Relaxed crystal structures

CeHgV2O8 (I-4m2), relaxed in r2SCAN:
{"group": "I-4m2", "cell": {"a": 7.156, "c": 6.44}, "sites": [["Ce", "2a", 0, 0, 0], ["Hg", "2c", 0, 0.5, 0.25], ["V", "2b", 0, 0, 0.5], ["V", "2d", 0, 0.5, 0.75], ["O", "8i", 0.1804, 0, 0.6749], ["O", "8i", 0.3078, 0, 0.0926]]}

RhVO4 (Cmm2), relaxed in r2SCAN:
{"group": "Cmm2", "cell": {"a": 6.393, "b": 6.447, "c": 8.794}, "sites": [["Rh", "2a", 0, 0, 0], ["V", "2a", 0, 0, 0.3365], ["V", "2a", 0, 0, 0.6775], ["V", "2b", 0, 0.5, 0.1647], ["Rh", "2b", 0, 0.5, 0.4865], ["Rh", "2b", 0, 0.5, 0.8269], ["O", "4d", 0.3094, 0, 0.0066], ["O", "4d", 0.2959, 0, 0.3139], ["O", "4d", 0.2924, 0, 0.6547], ["O", "4e", 0, 0.1981, 0.175], ["O", "4e", 0, 0.1906, 0.4859], ["O", "4e", 0, 0.198, 0.8177]]}
